Relaxed structures from a DFT study of PO adsorbed on Al/Co-terminated CoAl(110)

They can include metastable forms and reference structures, such as a clean host or a free molecule. Learned potentials proposed many of the starting structures, and made any amorphous part.

A slab (Al32Co32OP), relaxed in rev-vdW-DF2 with the first 32 atoms held:
66
Lattice="9.8332 0 0 -3.2777 9.2708 0 0 0 22.5" pbc="T T F"
Al 0 0 6
Co 2.458 0 6
Al 4.917 0 6
Co 7.375 0 6
Co -0.819 2.318 6
Al 1.639 2.318 6
Co 4.097 2.318 6
Al 6.555 2.318 6
Al -1.639 4.635 6
Co 0.819 4.635 6
Al 3.278 4.635 6
Co 5.736 4.635 6
Co -2.458 6.953 6
Al 0 6.953 6
Co 2.458 6.953 6
Al 4.917 6.953 6
Co 0.819 1.159 8.007
Al 3.278 1.159 8.007
Co 5.736 1.159 8.007
Al 8.194 1.159 8.007
Al 0 3.477 8.007
Co 2.458 3.477 8.007
Al 4.917 3.477 8.007
Co 7.375 3.477 8.007
Co -0.819 5.794 8.007
Al 1.639 5.794 8.007
Co 4.097 5.794 8.007
Al 6.555 5.794 8.007
Al -1.639 8.112 8.007
Co 0.819 8.112 8.007
Al 3.278 8.112 8.007
Co 5.736 8.112 8.007
Al 0.006 0.008 10.027
Co 2.45 0 9.999
Al 4.904 0.009 10.015
Co -0.816 2.309 10
Al 1.639 2.318 10.019
Co 4.094 2.326 9.999
Al 6.556 2.317 9.999
Al -1.625 4.626 10.015
Co 0.829 4.635 10
Al 3.272 4.627 10.027
Co 5.724 4.642 10.009
Co 2.47 6.944 10.009
Al 0.001 6.953 9.999
Al 4.917 6.953 10.01
Co 7.364 6.962 10.009
Co 4.109 9.263 10.009
Co 5.739 1.206 11.927
Co 7.372 3.427 11.927
Co -0.774 5.814 11.927
Co 0.776 8.094 11.927
Co 0.826 1.168 11.954
Co 2.452 3.467 11.954
Co 4.14 5.851 12.022
Co 5.696 8.053 12.022
Al 3.29 1.15 12.144
Al -0.013 3.486 12.144
Al 6.663 5.718 12.07
Al 3.172 8.187 12.069
Al 8.2 1.133 12.166
Al 4.911 3.501 12.165
Al 1.665 5.798 12.166
Al -1.663 8.109 12.165
P 4.917 6.953 13.636
O 4.918 6.952 15.123

A slab (Al32Co32OP), relaxed in rev-vdW-DF2 with the first 32 atoms held:
66
Lattice="9.8332 0 0 -3.2777 9.2708 0 0 0 22.5" pbc="T T F"
Al 0 0 6
Co 2.458 0 6
Al 4.917 0 6
Co 7.375 0 6
Co -0.819 2.318 6
Al 1.639 2.318 6
Co 4.097 2.318 6
Al 6.555 2.318 6
Al -1.639 4.635 6
Co 0.819 4.635 6
Al 3.278 4.635 6
Co 5.736 4.635 6
Co -2.458 6.953 6
Al 0 6.953 6
Co 2.458 6.953 6
Al 4.917 6.953 6
Co 0.819 1.159 8.007
Al 3.278 1.159 8.007
Co 5.736 1.159 8.007
Al 8.194 1.159 8.007
Al 0 3.477 8.007
Co 2.458 3.477 8.007
Al 4.917 3.477 8.007
Co 7.375 3.477 8.007
Co -0.819 5.794 8.007
Al 1.639 5.794 8.007
Co 4.097 5.794 8.007
Al 6.555 5.794 8.007
Al -1.639 8.112 8.007
Co 0.819 8.112 8.007
Al 3.278 8.112 8.007
Co 5.736 8.112 8.007
Al 4.911 0.002 10.015
Co 7.361 0.004 9.99
Co -0.824 2.335 10.04
Al 1.646 2.314 10.013
Co 4.104 2.317 9.998
Al 6.555 2.322 10.035
Al -1.632 4.637 10.022
Co 0.806 4.635 10.017
Al 3.275 4.636 9.997
Co 5.751 4.625 10.029
Co -2.45 6.952 10.005
Al 0.01 6.968 9.992
Co 2.448 6.953 10
Al 4.903 6.959 10.015
Co -0.82 9.268 9.993
Al 6.548 9.267 9.992
Co 0.808 1.115 11.903
Co 5.714 1.151 11.945
Co 2.481 3.502 11.92
Co 4.031 5.787 11.929
Co 0.796 8.117 11.937
Co 5.715 8.153 11.929
Co 7.353 3.594 12.03
Co -0.855 5.835 11.986
Al 3.253 1.17 12.136
Al 8.171 1.154 12.09
Al 6.432 5.874 12.096
Al 3.259 8.104 12.139
Al 0.099 3.425 12.186
Al 4.902 3.481 12.15
Al 1.597 5.788 12.159
Al -1.664 8.119 12.159
O -1.157 3.285 13.59
P -1.636 4.909 13.746

A slab (Al32Co32OP), relaxed in rev-vdW-DF2 with the first 32 atoms held:
66
Lattice="9.8332 0 0 -3.2777 9.2708 0 0 0 22.5" pbc="T T F"
Al 0 0 6
Co 2.458 0 6
Al 4.917 0 6
Co 7.375 0 6
Co -0.819 2.318 6
Al 1.639 2.318 6
Co 4.097 2.318 6
Al 6.555 2.318 6
Al -1.639 4.635 6
Co 0.819 4.635 6
Al 3.278 4.635 6
Co 5.736 4.635 6
Co -2.458 6.953 6
Al 0 6.953 6
Co 2.458 6.953 6
Al 4.917 6.953 6
Co 0.819 1.159 8.007
Al 3.278 1.159 8.007
Co 5.736 1.159 8.007
Al 8.194 1.159 8.007
Al 0 3.477 8.007
Co 2.458 3.477 8.007
Al 4.917 3.477 8.007
Co 7.375 3.477 8.007
Co -0.819 5.794 8.007
Al 1.639 5.794 8.007
Co 4.097 5.794 8.007
Al 6.555 5.794 8.007
Al -1.639 8.112 8.007
Co 0.819 8.112 8.007
Al 3.278 8.112 8.007
Co 5.736 8.112 8.007
Al 0.006 0.003 9.986
Al 4.917 0 10.017
Co 7.369 0.01 9.992
Al 1.649 2.31 10.011
Co 4.102 2.314 9.999
Al 6.549 2.317 10.015
Co 9.008 2.32 9.994
Al -1.639 4.636 10.024
Co 0.815 4.64 9.994
Al 3.277 4.629 9.986
Co 5.752 4.646 10.049
Co 7.37 6.934 10.049
Al -0.002 6.96 10.014
Co 2.447 6.955 9.992
Al 4.906 6.961 10.024
Co -0.815 9.267 9.999
Co 0.815 1.124 11.923
Co 5.737 1.161 11.945
Co 2.49 3.492 11.923
Co 4.015 5.765 11.902
Co 0.817 8.109 11.945
Co 5.736 8.199 11.903
Co 7.426 3.498 12.014
Co -0.822 5.739 12.014
Al 0.089 3.414 12.062
Al 4.931 3.474 12.145
Al -1.632 8.1 12.145
Al 3.285 8.107 12.129
Al 3.27 1.164 12.152
Al 8.189 1.184 12.155
Al 1.614 5.791 12.155
Al 6.353 5.937 12.355
P 8.051 4.738 13.666
O 6.801 5.621 14.155
